Relaxed structures from a DFT study of these cases:
- the reaction MoO2Cl2 → MoO2Cl* + Cl* at a full inhibitor layer of pyridine (bound by pyridine → C5H4N* + ½ H2; 4.5 per nm²), less one molecule per cell, on bare TiN(100)
- MoO2Cl2 adsorbed on a full inhibitor layer of pyridine (bound by pyridine → C5H4N* + ½ H2; 4.5 per nm²), less one molecule per cell, on bare TiN(100)
- the reaction [C5H4N]* + MoO2Cl2 → Cl* + [C5H4N]MoO2Cl* at a full inhibitor layer of pyridine (bound by pyridine → C5H4N* + ½ H2; 4.5 per nm²), less one molecule per cell, on bare TiN(100)
- the reaction [C5H4N]* + MoO2Cl2 → Cl* + [C5H4N]MoO2Cl* at a full inhibitor layer of pyridine (bound by pyridine → C5H4N* + ½ H2; 4.5 per nm²) on bare TiN(100)
- MoO2Cl2 adsorbed on a full inhibitor layer of pyridine (bound by pyridine → C5H4N* + ½ H2; 4.5 per nm²) on bare TiN(100)
- the reaction MoO2Cl2 → MoO2Cl* + Cl* at a full inhibitor layer of pyridine (bound by pyridine → C5H4N* + ½ H2; 4.5 per nm²) on bare TiN(100)

They can include metastable forms and reference structures, such as a clean host or a free molecule. Learned potentials proposed many of the starting structures, and made any amorphous part.

A slab (C35Cl2H28MoN87O2Ti80), relaxed in r2SCAN+rVV10 with the first 80 atoms held:
235
Lattice="13.3585 0 0 0 13.3585 0 0 0 27.5" pbc="T T F"
N 0 0 6
N 6.679 0 6
Ti 4.676 0.668 6
Ti 11.355 0.668 6
N 2.672 1.336 6
N 9.351 1.336 6
Ti 0.668 2.004 6
Ti 7.347 2.004 6
N 5.343 2.672 6
N 12.023 2.672 6
Ti 3.34 3.34 6
Ti 10.019 3.34 6
N 1.336 4.008 6
N 8.015 4.008 6
Ti 6.011 4.676 6
Ti 12.691 4.676 6
N 4.008 5.343 6
N 10.687 5.343 6
Ti 2.004 6.011 6
Ti 8.683 6.011 6
N 0 6.679 6
N 6.679 6.679 6
Ti 4.676 7.347 6
Ti 11.355 7.347 6
N 2.672 8.015 6
N 9.351 8.015 6
Ti 0.668 8.683 6
Ti 7.347 8.683 6
N 5.343 9.351 6
N 12.023 9.351 6
Ti 3.34 10.019 6
Ti 10.019 10.019 6
N 1.336 10.687 6
N 8.015 10.687 6
Ti 6.011 11.355 6
Ti 12.691 11.355 6
N 4.008 12.023 6
N 10.687 12.023 6
Ti 2.004 12.691 6
Ti 8.683 12.691 6
Ti 0 0 8.112
Ti 6.679 0 8.112
N 4.676 0.668 8.112
N 11.355 0.668 8.112
Ti 2.672 1.336 8.112
Ti 9.351 1.336 8.112
N 0.668 2.004 8.112
N 7.347 2.004 8.112
Ti 5.343 2.672 8.112
Ti 12.023 2.672 8.112
N 3.34 3.34 8.112
N 10.019 3.34 8.112
Ti 1.336 4.008 8.112
Ti 8.015 4.008 8.112
N 6.011 4.676 8.112
N 12.691 4.676 8.112
Ti 4.008 5.343 8.112
Ti 10.687 5.343 8.112
N 2.004 6.011 8.112
N 8.683 6.011 8.112
Ti 0 6.679 8.112
Ti 6.679 6.679 8.112
N 4.676 7.347 8.112
N 11.355 7.347 8.112
Ti 2.672 8.015 8.112
Ti 9.351 8.015 8.112
N 0.668 8.683 8.112
N 7.347 8.683 8.112
Ti 5.343 9.351 8.112
Ti 12.023 9.351 8.112
N 3.34 10.019 8.112
N 10.019 10.019 8.112
Ti 1.336 10.687 8.112
Ti 8.015 10.687 8.112
N 6.011 11.355 8.112
N 12.691 11.355 8.112
Ti 4.008 12.023 8.112
Ti 10.687 12.023 8.112
N 2.004 12.691 8.112
N 8.683 12.691 8.112
Ti 4.681 0.657 10.239
Ti 11.37 0.673 10.227
Ti 7.329 2.003 10.226
Ti 10.025 3.35 10.234
N 8.023 4.013 10.244
Ti 6.029 4.669 10.228
Ti 12.717 4.672 10.228
N 10.687 5.349 10.248
Ti 1.98 6.009 10.237
Ti 8.657 6.037 10.223
N 6.671 6.676 10.247
N 13.355 6.677 10.242
Ti 4.673 7.338 10.24
Ti 11.355 7.347 10.233
Ti 0.683 8.647 10.206
Ti 7.353 8.68 10.243
N 12.017 9.355 10.238
Ti 3.345 10.012 10.232
Ti 9.986 10.044 10.222
N 1.334 10.689 10.234
Ti 6.025 11.375 10.248
Ti 12.668 11.376 10.214
N 10.681 12.034 10.245
Ti 2.007 12.726 10.229
Ti 8.679 12.674 10.241
N 6.684 0.001 10.258
N 13.356 0.001 10.253
N 2.674 1.332 10.26
N 9.351 1.337 10.252
Ti 0.659 1.992 10.255
N 5.337 2.669 10.252
N 12.027 2.679 10.252
Ti 3.328 3.305 10.255
N 1.34 3.995 10.262
N 4.001 5.329 10.258
N 2.677 8.007 10.252
N 9.354 8.027 10.252
N 5.345 9.352 10.258
N 8.004 10.685 10.261
N 4.008 12.017 10.252
N 4.688 0.66 12.237
Ti 9.358 1.349 12.239
Ti 3.999 5.332 12.249
Ti 10.691 5.359 12.235
N 0.65 8.723 12.249
Ti 12.022 9.353 12.215
Ti 1.341 10.681 12.206
N 11.341 0.71 12.292
N 0.686 1.958 12.316
N 7.393 2.042 12.263
N 5.982 4.646 12.289
N 12.678 4.722 12.277
N 2.015 5.973 12.308
N 8.722 6.045 12.265
N 7.306 8.646 12.29
Ti 5.327 9.338 12.253
N 10.047 10.047 12.287
N 12.706 11.316 12.266
N 1.959 12.661 12.29
Ti 6.689 0.015 12.445
Ti 5.346 2.67 12.374
Ti 12.014 2.685 12.426
N 3.338 3.327 12.442
N 10.025 3.354 12.412
Ti 1.331 3.987 12.391
Ti 8.031 4.023 12.354
Ti 0.003 6.694 12.415
Ti 6.668 6.663 12.425
N 4.668 7.332 12.414
N 11.354 7.359 12.41
Ti 2.663 8.006 12.371
Ti 9.36 8.038 12.368
N 3.328 10.013 12.402
Ti 7.991 10.679 12.44
N 6.009 11.349 12.43
Ti 4.002 12.003 12.363
Ti 10.675 12.02 12.415
N 8.683 12.701 12.417
Ti 13.332 13.34 12.383
Ti 2.685 1.305 12.455
N 5.776 2.081 14.418
N 0.605 3.707 14.446
N 7.824 4.743 14.407
C 0.69 7.199 14.447
N 1.939 7.763 14.435
N 9.084 8.741 14.443
N 3.653 12.598 14.414
C 3.136 0.504 14.487
C 6.477 0.905 14.463
C 12.735 3.102 14.465
C 7.095 5.906 14.451
C 8.265 9.843 14.469
C 11.414 12.333 14.452
N 12.644 12.933 14.452
H 4.365 10.9 15.346
H 8.931 3.302 15.382
H 4.972 3.72 15.399
H 0.884 0.31 15.515
C 5.542 2.804 15.518
C 8.365 4.219 15.511
H 2.175 4.58 15.48
H 10.184 7.326 15.461
H 3.508 8.624 15.473
C 3.959 11.894 15.511
C 1.209 4.094 15.575
C 2.499 8.229 15.559
C 9.526 8.183 15.573
C 13.286 13.175 15.598
C 7.013 0.525 15.697
H 11.178 2.373 15.749
C 12.138 2.879 15.708
C 6.852 6.473 15.701
H 12.4 6.656 15.705
C 0.017 7.132 15.67
C 7.756 10.234 15.712
H 9.878 11.511 15.693
C 10.851 11.984 15.68
C 3.005 1.062 15.764
H 6.254 7.375 15.775
H 7.027 11.036 15.75
H 7.629 12.993 15.751
H 2.639 2.077 15.86
C 6.779 1.272 16.848
C 6.008 2.422 16.765
C 0.643 3.894 16.824
C 8.2 4.795 16.76
C 0.571 7.656 16.831
C 1.841 8.217 16.777
C 9.143 8.633 16.827
C 3.792 12.4 16.786
C 12.77 12.824 16.835
C 3.325 0.345 16.909
C 12.764 3.268 16.889
O 3.854 5.241 16.905
C 7.408 5.931 16.856
C 8.192 9.641 16.894
C 11.524 12.216 16.876
H 5.792 3.036 17.63
H 8.654 4.342 17.633
H 4.046 11.796 17.648
H 1.165 4.234 17.71
H 9.535 8.155 17.716
H 2.321 8.632 17.653
H 13.34 13.035 17.731
H 7.195 0.959 17.801
H 12.291 3.087 17.849
H 7.24 6.404 17.817
H 0.034 7.615 17.772
H 11.08 11.923 17.822
H 3.216 0.801 17.888
H 7.8 9.965 17.852
O 4.805 7.65 18.11
Mo 4.151 6.096 18.353
Cl 5.503 4.856 19.743
Cl 2.263 6.162 19.668

A slab (C35Cl2H28MoN87O2Ti80, net moment 0.8 μB), relaxed in r2SCAN+rVV10 with the first 80 atoms held:
235
Lattice="13.3585 0 0 0 13.3585 0 0 0 27.5" pbc="T T F"
N 0 0 6
N 6.679 0 6
Ti 4.676 0.668 6
Ti 11.355 0.668 6
N 2.672 1.336 6
N 9.351 1.336 6
Ti 0.668 2.004 6
Ti 7.347 2.004 6
N 5.343 2.672 6
N 12.023 2.672 6
Ti 3.34 3.34 6
Ti 10.019 3.34 6
N 1.336 4.008 6
N 8.015 4.008 6
Ti 6.011 4.676 6
Ti 12.691 4.676 6
N 4.008 5.343 6
N 10.687 5.343 6
Ti 2.004 6.011 6
Ti 8.683 6.011 6
N 0 6.679 6
N 6.679 6.679 6
Ti 4.676 7.347 6
Ti 11.355 7.347 6
N 2.672 8.015 6
N 9.351 8.015 6
Ti 0.668 8.683 6
Ti 7.347 8.683 6
N 5.343 9.351 6
N 12.023 9.351 6
Ti 3.34 10.019 6
Ti 10.019 10.019 6
N 1.336 10.687 6
N 8.015 10.687 6
Ti 6.011 11.355 6
Ti 12.691 11.355 6
N 4.008 12.023 6
N 10.687 12.023 6
Ti 2.004 12.691 6
Ti 8.683 12.691 6
Ti 0 0 8.112
Ti 6.679 0 8.112
N 4.676 0.668 8.112
N 11.355 0.668 8.112
Ti 2.672 1.336 8.112
Ti 9.351 1.336 8.112
N 0.668 2.004 8.112
N 7.347 2.004 8.112
Ti 5.343 2.672 8.112
Ti 12.023 2.672 8.112
N 3.34 3.34 8.112
N 10.019 3.34 8.112
Ti 1.336 4.008 8.112
Ti 8.015 4.008 8.112
N 6.011 4.676 8.112
N 12.691 4.676 8.112
Ti 4.008 5.343 8.112
Ti 10.687 5.343 8.112
N 2.004 6.011 8.112
N 8.683 6.011 8.112
Ti 0 6.679 8.112
Ti 6.679 6.679 8.112
N 4.676 7.347 8.112
N 11.355 7.347 8.112
Ti 2.672 8.015 8.112
Ti 9.351 8.015 8.112
N 0.668 8.683 8.112
N 7.347 8.683 8.112
Ti 5.343 9.351 8.112
Ti 12.023 9.351 8.112
N 3.34 10.019 8.112
N 10.019 10.019 8.112
Ti 1.336 10.687 8.112
Ti 8.015 10.687 8.112
N 6.011 11.355 8.112
N 12.691 11.355 8.112
Ti 4.008 12.023 8.112
Ti 10.687 12.023 8.112
N 2.004 12.691 8.112
N 8.683 12.691 8.112
Ti 4.681 0.657 10.239
Ti 11.37 0.674 10.227
Ti 7.329 2.002 10.226
Ti 10.025 3.35 10.233
N 8.023 4.013 10.244
Ti 6.029 4.668 10.227
Ti 12.717 4.672 10.227
N 10.687 5.348 10.247
Ti 1.981 6.009 10.237
Ti 8.657 6.037 10.222
N 6.67 6.676 10.248
N 13.355 6.677 10.241
Ti 4.673 7.337 10.239
Ti 11.354 7.347 10.232
Ti 0.683 8.646 10.205
Ti 7.353 8.679 10.243
N 12.017 9.355 10.238
Ti 3.345 10.012 10.232
Ti 9.986 10.044 10.222
N 1.334 10.689 10.234
Ti 6.025 11.374 10.248
Ti 12.667 11.376 10.214
N 10.681 12.034 10.245
Ti 2.007 12.726 10.229
Ti 8.679 12.674 10.241
N 6.684 0.001 10.259
N 13.356 0 10.253
N 2.674 1.332 10.26
N 9.351 1.337 10.251
Ti 0.659 1.992 10.254
N 5.337 2.668 10.252
N 12.027 2.679 10.252
Ti 3.328 3.304 10.254
N 1.34 3.995 10.262
N 4.001 5.329 10.259
N 2.677 8.006 10.252
N 9.354 8.027 10.252
N 5.345 9.352 10.258
N 8.004 10.684 10.261
N 4.008 12.017 10.252
N 4.688 0.66 12.237
Ti 9.358 1.348 12.24
Ti 10.691 5.359 12.236
N 0.649 8.723 12.247
Ti 12.022 9.353 12.216
Ti 1.341 10.681 12.207
N 11.342 0.71 12.291
N 0.686 1.957 12.315
N 7.394 2.041 12.261
N 5.982 4.645 12.287
N 12.678 4.722 12.275
Ti 3.999 5.331 12.251
N 2.015 5.972 12.306
N 8.723 6.045 12.263
N 7.306 8.646 12.289
Ti 5.327 9.338 12.254
N 10.048 10.047 12.286
N 12.706 11.316 12.266
N 1.959 12.661 12.288
Ti 6.69 0.015 12.448
Ti 5.345 2.669 12.376
Ti 12.014 2.686 12.429
N 3.338 3.326 12.441
N 10.025 3.355 12.411
Ti 1.332 3.987 12.393
Ti 8.032 4.023 12.354
Ti 0.002 6.695 12.415
Ti 6.666 6.663 12.426
N 4.668 7.331 12.414
N 11.355 7.359 12.408
Ti 2.664 8.005 12.373
Ti 9.36 8.038 12.369
N 3.327 10.013 12.401
Ti 7.992 10.679 12.441
N 6.009 11.349 12.429
Ti 4.002 12.002 12.365
Ti 10.675 12.02 12.416
N 8.683 12.701 12.417
Ti 13.331 13.34 12.384
Ti 2.684 1.304 12.458
N 5.778 2.082 14.415
N 0.608 3.707 14.443
N 7.825 4.741 14.404
C 7.097 5.903 14.448
C 0.69 7.199 14.443
N 1.938 7.763 14.433
N 9.083 8.741 14.441
N 3.651 12.593 14.413
C 3.137 0.5 14.487
C 6.478 0.905 14.464
C 12.736 3.106 14.464
C 8.264 9.841 14.468
C 11.413 12.335 14.451
N 12.643 12.933 14.451
H 4.358 10.893 15.346
H 8.93 3.296 15.378
H 4.966 3.721 15.397
H 0.881 0.315 15.517
C 5.538 2.805 15.514
C 8.365 4.215 15.508
H 2.185 4.575 15.477
H 10.18 7.322 15.46
H 3.509 8.611 15.479
C 3.956 11.888 15.509
C 1.216 4.093 15.57
C 2.499 8.22 15.56
C 9.522 8.179 15.571
C 13.282 13.181 15.599
C 7.008 0.525 15.699
C 12.14 2.888 15.708
C 6.852 6.469 15.697
H 12.4 6.645 15.697
C 0.016 7.122 15.664
C 7.753 10.231 15.71
H 7.024 11.033 15.748
H 9.872 11.52 15.692
C 10.846 11.992 15.679
C 3.009 1.059 15.763
H 11.177 2.387 15.752
H 6.249 7.368 15.775
H 7.622 12.992 15.756
H 2.647 2.076 15.861
C 6.769 1.273 16.849
C 5.999 2.423 16.763
C 0.65 3.898 16.821
C 8.199 4.791 16.757
C 0.574 7.632 16.83
C 1.843 8.195 16.779
C 9.136 8.626 16.825
C 3.789 12.394 16.785
C 12.762 12.836 16.836
C 3.326 0.341 16.908
C 12.769 3.279 16.888
O 3.858 5.171 16.852
C 7.407 5.926 16.852
C 8.185 9.634 16.891
C 11.515 12.229 16.875
H 5.777 3.037 17.627
H 8.648 4.336 17.631
H 4.04 11.789 17.646
H 1.177 4.238 17.704
H 9.523 8.146 17.714
H 2.328 8.591 17.661
H 13.329 13.05 17.733
H 7.18 0.96 17.803
H 12.296 3.102 17.848
H 7.233 6.394 17.814
H 0.044 7.574 17.774
H 7.788 9.954 17.849
H 11.069 11.942 17.822
H 3.219 0.797 17.886
O 4.807 7.65 18.018
Mo 4.171 6.082 18.273
Cl 2.301 6.12 19.641
Cl 5.527 4.868 19.709

A slab (C35H28N87Ti80), relaxed in r2SCAN+rVV10 with the first 80 atoms held:
230
Lattice="13.3585 0 0 0 13.3585 0 0 0 25" pbc="T T F"
N 0 0 6
N 6.679 0 6
Ti 4.676 0.668 6
Ti 11.355 0.668 6
N 2.672 1.336 6
N 9.351 1.336 6
Ti 0.668 2.004 6
Ti 7.347 2.004 6
N 5.343 2.672 6
N 12.023 2.672 6
Ti 3.34 3.34 6
Ti 10.019 3.34 6
N 1.336 4.008 6
N 8.015 4.008 6
Ti 6.011 4.676 6
Ti 12.691 4.676 6
N 4.008 5.343 6
N 10.687 5.343 6
Ti 2.004 6.011 6
Ti 8.683 6.011 6
N 0 6.679 6
N 6.679 6.679 6
Ti 4.676 7.347 6
Ti 11.355 7.347 6
N 2.672 8.015 6
N 9.351 8.015 6
Ti 0.668 8.683 6
Ti 7.347 8.683 6
N 5.343 9.351 6
N 12.023 9.351 6
Ti 3.34 10.019 6
Ti 10.019 10.019 6
N 1.336 10.687 6
N 8.015 10.687 6
Ti 6.011 11.355 6
Ti 12.691 11.355 6
N 4.008 12.023 6
N 10.687 12.023 6
Ti 2.004 12.691 6
Ti 8.683 12.691 6
Ti 0 0 8.112
Ti 6.679 0 8.112
N 4.676 0.668 8.112
N 11.355 0.668 8.112
Ti 2.672 1.336 8.112
Ti 9.351 1.336 8.112
N 0.668 2.004 8.112
N 7.347 2.004 8.112
Ti 5.343 2.672 8.112
Ti 12.023 2.672 8.112
N 3.34 3.34 8.112
N 10.019 3.34 8.112
Ti 1.336 4.008 8.112
Ti 8.015 4.008 8.112
N 6.011 4.676 8.112
N 12.691 4.676 8.112
Ti 4.008 5.343 8.112
Ti 10.687 5.343 8.112
N 2.004 6.011 8.112
N 8.683 6.011 8.112
Ti 0 6.679 8.112
Ti 6.679 6.679 8.112
N 4.676 7.347 8.112
N 11.355 7.347 8.112
Ti 2.672 8.015 8.112
Ti 9.351 8.015 8.112
N 0.668 8.683 8.112
N 7.347 8.683 8.112
Ti 5.343 9.351 8.112
Ti 12.023 9.351 8.112
N 3.34 10.019 8.112
N 10.019 10.019 8.112
Ti 1.336 10.687 8.112
Ti 8.015 10.687 8.112
N 6.011 11.355 8.112
N 12.691 11.355 8.112
Ti 4.008 12.023 8.112
Ti 10.687 12.023 8.112
N 2.004 12.691 8.112
N 8.683 12.691 8.112
Ti 4.681 0.658 10.238
Ti 11.37 0.674 10.229
Ti 7.33 2.003 10.229
Ti 10.026 3.35 10.235
N 8.023 4.013 10.244
Ti 6.03 4.668 10.227
Ti 12.717 4.672 10.23
N 10.688 5.348 10.249
Ti 1.979 6.011 10.235
Ti 8.658 6.036 10.224
N 6.671 6.676 10.244
N 13.354 6.677 10.241
Ti 4.674 7.339 10.238
Ti 11.355 7.346 10.234
N 2.677 8.007 10.246
N 9.354 8.026 10.249
Ti 0.681 8.647 10.207
Ti 7.354 8.679 10.242
N 12.016 9.354 10.239
Ti 3.345 10.013 10.23
Ti 9.987 10.043 10.223
N 1.334 10.689 10.233
Ti 6.026 11.376 10.248
Ti 12.667 11.376 10.215
N 4.009 12.018 10.249
N 10.681 12.034 10.244
Ti 2.007 12.726 10.231
Ti 8.68 12.673 10.242
N 6.685 0.002 10.257
N 13.356 0 10.253
N 2.673 1.332 10.26
N 9.351 1.337 10.253
Ti 0.658 1.992 10.255
N 5.337 2.668 10.251
N 12.028 2.679 10.252
Ti 3.328 3.304 10.256
N 1.34 3.995 10.26
N 4.001 5.329 10.256
N 5.346 9.353 10.257
N 8.004 10.685 10.261
N 4.688 0.66 12.238
Ti 9.36 1.349 12.24
Ti 3.999 5.332 12.242
Ti 10.693 5.359 12.236
Ti 5.328 9.34 12.249
Ti 12.02 9.353 12.216
Ti 1.343 10.682 12.205
N 11.342 0.708 12.294
N 0.686 1.962 12.319
N 7.392 2.04 12.266
Ti 8.032 4.029 12.35
N 5.983 4.647 12.289
N 12.68 4.719 12.282
N 2.016 5.975 12.306
N 8.719 6.042 12.27
N 7.307 8.648 12.289
N 0.652 8.721 12.256
N 10.046 10.044 12.291
N 12.706 11.317 12.269
N 1.961 12.66 12.29
Ti 6.692 0.016 12.439
Ti 5.345 2.668 12.366
Ti 12.02 2.689 12.424
N 3.339 3.33 12.445
N 10.025 3.355 12.416
Ti 1.331 3.987 12.384
Ti 0.005 6.699 12.411
Ti 6.663 6.662 12.414
N 4.668 7.332 12.415
N 11.354 7.359 12.412
Ti 2.664 8.006 12.358
Ti 9.357 8.036 12.362
N 3.329 10.014 12.402
Ti 7.992 10.676 12.439
N 6.009 11.347 12.429
Ti 4.005 12.003 12.355
Ti 10.673 12.02 12.412
N 8.683 12.702 12.418
Ti 13.328 13.34 12.381
Ti 2.683 1.304 12.451
N 5.773 2.077 14.426
N 7.807 4.753 14.417
N 1.965 7.736 14.433
N 9.068 8.723 14.442
N 3.663 12.595 14.409
C 3.132 0.497 14.487
C 6.476 0.898 14.463
C 12.747 3.096 14.47
N 0.619 3.706 14.457
C 7.063 5.909 14.456
C 0.709 7.18 14.456
C 8.26 9.835 14.473
C 11.403 12.333 14.453
N 12.637 12.925 14.457
H 4.389 10.899 15.329
H 8.935 3.333 15.398
H 4.977 3.707 15.409
H 10.155 7.289 15.446
H 3.573 8.541 15.443
H 0.884 0.28 15.523
C 5.54 2.785 15.534
C 8.343 4.235 15.525
H 2.18 4.577 15.489
C 3.972 11.888 15.501
C 1.22 4.076 15.592
C 2.573 8.13 15.558
C 9.506 8.153 15.567
C 13.28 13.156 15.605
C 7.015 0.513 15.696
C 12.158 2.851 15.715
C 6.779 6.449 15.713
H 12.45 6.618 15.746
C 0.078 7.069 15.7
C 7.765 10.226 15.723
H 9.857 11.527 15.692
C 10.834 11.992 15.683
H 7.638 12.986 15.74
C 2.986 1.038 15.77
H 11.2 2.341 15.751
H 6.175 7.349 15.772
H 7.049 11.04 15.769
H 2.596 2.044 15.87
C 6.002 2.394 16.778
C 0.664 3.85 16.84
C 8.141 4.79 16.779
C 1.973 8.036 16.802
C 9.139 8.602 16.825
C 3.793 12.38 16.781
C 12.76 12.809 16.841
C 3.306 0.317 16.911
C 6.778 1.245 16.853
C 12.787 3.217 16.9
C 7.312 5.9 16.874
C 0.691 7.501 16.869
C 8.206 9.628 16.9
C 11.506 12.216 16.879
H 5.787 3 17.649
H 8.597 4.337 17.65
H 4.051 11.773 17.64
H 1.188 4.171 17.732
H 9.534 8.118 17.709
H 2.496 8.381 17.685
H 13.333 13.011 17.737
H 7.196 0.925 17.803
H 7.104 6.349 17.84
H 0.181 7.418 17.823
H 11.056 11.927 17.824
H 3.178 0.761 17.894
H 12.321 3.01 17.859
H 7.838 9.969 17.863

A slab (C35Cl2H28MoN87O2Ti80), relaxed in r2SCAN+rVV10 with the first 80 atoms held:
235
Lattice="13.3585 0 0 0 13.3585 0 0 0 27.5" pbc="T T F"
N 0 0 6
N 6.679 0 6
Ti 4.676 0.668 6
Ti 11.355 0.668 6
N 2.672 1.336 6
N 9.351 1.336 6
Ti 0.668 2.004 6
Ti 7.347 2.004 6
N 5.343 2.672 6
N 12.023 2.672 6
Ti 3.34 3.34 6
Ti 10.019 3.34 6
N 1.336 4.008 6
N 8.015 4.008 6
Ti 6.011 4.676 6
Ti 12.691 4.676 6
N 4.008 5.343 6
N 10.687 5.343 6
Ti 2.004 6.011 6
Ti 8.683 6.011 6
N 0 6.679 6
N 6.679 6.679 6
Ti 4.676 7.347 6
Ti 11.355 7.347 6
N 2.672 8.015 6
N 9.351 8.015 6
Ti 0.668 8.683 6
Ti 7.347 8.683 6
N 5.343 9.351 6
N 12.023 9.351 6
Ti 3.34 10.019 6
Ti 10.019 10.019 6
N 1.336 10.687 6
N 8.015 10.687 6
Ti 6.011 11.355 6
Ti 12.691 11.355 6
N 4.008 12.023 6
N 10.687 12.023 6
Ti 2.004 12.691 6
Ti 8.683 12.691 6
Ti 0 0 8.112
Ti 6.679 0 8.112
N 4.676 0.668 8.112
N 11.355 0.668 8.112
Ti 2.672 1.336 8.112
Ti 9.351 1.336 8.112
N 0.668 2.004 8.112
N 7.347 2.004 8.112
Ti 5.343 2.672 8.112
Ti 12.023 2.672 8.112
N 3.34 3.34 8.112
N 10.019 3.34 8.112
Ti 1.336 4.008 8.112
Ti 8.015 4.008 8.112
N 6.011 4.676 8.112
N 12.691 4.676 8.112
Ti 4.008 5.343 8.112
Ti 10.687 5.343 8.112
N 2.004 6.011 8.112
N 8.683 6.011 8.112
Ti 0 6.679 8.112
Ti 6.679 6.679 8.112
N 4.676 7.347 8.112
N 11.355 7.347 8.112
Ti 2.672 8.015 8.112
Ti 9.351 8.015 8.112
N 0.668 8.683 8.112
N 7.347 8.683 8.112
Ti 5.343 9.351 8.112
Ti 12.023 9.351 8.112
N 3.34 10.019 8.112
N 10.019 10.019 8.112
Ti 1.336 10.687 8.112
Ti 8.015 10.687 8.112
N 6.011 11.355 8.112
N 12.691 11.355 8.112
Ti 4.008 12.023 8.112
Ti 10.687 12.023 8.112
N 2.004 12.691 8.112
N 8.683 12.691 8.112
N -0.001 0.004 10.247
Ti 4.679 0.658 10.24
Ti 11.371 0.679 10.227
N 9.349 1.337 10.248
Ti 7.33 2.017 10.229
Ti 10.026 3.349 10.231
Ti 5.991 4.674 10.244
Ti 12.714 4.674 10.227
N 10.682 5.347 10.245
Ti 8.653 6.027 10.229
N 0.006 6.673 10.235
Ti 4.667 7.324 10.241
Ti 11.35 7.343 10.223
Ti 0.68 8.645 10.198
N 12.018 9.355 10.228
Ti 3.365 10.008 10.237
Ti 9.989 10.041 10.214
N 1.338 10.688 10.232
Ti 6.018 11.354 10.245
Ti 12.666 11.382 10.207
N 10.683 12.037 10.239
Ti 2.008 12.722 10.223
Ti 8.682 12.669 10.236
N 6.685 13.357 10.241
N 2.676 1.339 10.258
Ti 0.663 1.995 10.254
N 5.336 2.668 10.267
N 12.029 2.681 10.25
Ti 3.339 3.329 10.262
N 1.34 3.998 10.264
N 8.011 4.018 10.255
N 4.002 5.329 10.272
Ti 2.015 5.996 10.257
N 6.673 6.676 10.269
N 2.673 8.008 10.264
N 9.348 8.024 10.251
Ti 7.338 8.689 10.253
N 5.343 9.342 10.265
N 8.006 10.681 10.26
N 4.01 12.016 10.253
N 4.69 0.65 12.232
Ti 9.356 1.357 12.235
Ti 10.677 5.349 12.234
N 0.643 8.723 12.237
Ti 12.03 9.359 12.201
Ti 1.339 10.691 12.2
N 11.343 0.715 12.286
N 0.685 1.962 12.319
N 7.39 2.04 12.255
N 5.981 4.656 12.298
N 12.672 4.718 12.279
N 2.012 5.983 12.316
N 8.708 6.043 12.308
N 4.657 7.329 12.27
N 7.335 8.648 12.292
N 10.06 10.057 12.252
N 12.706 11.317 12.262
N 1.962 12.664 12.289
Ti 2.67 1.301 12.445
Ti 5.344 2.634 12.395
Ti 12.023 2.688 12.427
N 3.339 3.322 12.437
N 10.017 3.352 12.403
Ti 1.336 3.992 12.388
Ti 8.004 4.028 12.385
Ti 6.7 6.674 12.438
Ti 13.33 6.682 12.39
N 11.353 7.359 12.394
Ti 2.618 8.022 12.391
Ti 9.384 8.037 12.366
Ti 5.32 9.333 12.374
N 3.312 10.017 12.384
Ti 8.006 10.659 12.446
N 6.017 11.344 12.417
Ti 4.004 12.01 12.374
Ti 10.679 12.031 12.41
N 8.693 12.694 12.402
Ti 6.713 13.33 12.392
Ti 13.338 13.341 12.373
Ti 4.004 5.366 12.583
C 6.616 0.77 14.393
N 5.83 1.886 14.428
N 0.624 3.711 14.449
N 7.748 4.628 14.443
O 4.097 5.684 14.438
C 0.575 7.132 14.424
N 9.303 8.817 14.415
C 11.423 12.386 14.445
N 3.654 12.644 14.425
N 12.675 12.935 14.434
C 3.115 0.541 14.471
C 12.753 3.102 14.469
N 1.754 7.819 14.486
C 8.431 9.87 14.479
C 7.073 5.874 14.62
Cl 5.328 8.844 14.72
H 8.919 3.152 15.228
H 10.655 7.571 15.346
C 8.428 4.101 15.436
H 4.404 10.99 15.411
H 0.956 0.24 15.478
H 4.897 3.331 15.535
H 2.195 4.588 15.461
C 9.939 8.37 15.504
C 3.976 11.978 15.542
H 7.956 12.903 15.52
C 7.278 0.387 15.559
C 5.595 2.509 15.579
C 1.238 4.084 15.577
H 12.339 6.273 15.569
C 13.241 6.878 15.608
H 3.137 8.823 15.645
C 13.334 13.158 15.574
C 2.955 1.125 15.73
C 12.171 2.857 15.715
C 2.201 8.282 15.661
H 9.852 11.691 15.707
C 10.845 12.11 15.683
H 2.555 2.128 15.795
H 11.211 2.351 15.759
Mo 5.316 6.15 15.791
C 7.451 6.663 15.806
H 7.468 7.743 15.783
C 8.019 10.267 15.757
H 7.212 10.984 15.849
C 8.596 4.716 16.693
C 7.088 1.079 16.751
C 6.202 2.144 16.771
C 0.688 3.851 16.828
C 8.164 6.008 16.846
C 0.347 7.347 16.831
C 9.682 8.872 16.768
C 3.792 12.516 16.804
C 12.809 12.856 16.819
C 3.286 0.448 16.895
C 12.812 3.22 16.896
O 5.295 4.914 16.918
C 1.526 8.075 16.855
C 8.636 9.777 16.902
C 11.528 12.33 16.874
H 9.142 4.197 17.47
Cl 5.136 7.763 17.602
H 10.24 8.505 17.621
H 7.618 0.783 17.651
H 5.995 2.712 17.666
H 1.221 4.169 17.715
H 8.402 6.566 17.746
H 13.162 7.141 17.747
H 4.063 11.938 17.678
H 0.04 13.045 17.708
H 1.949 8.462 17.773
H 11.066 12.084 17.825
H 3.156 0.925 17.862
H 12.353 3.013 17.857
H 8.318 10.112 17.883
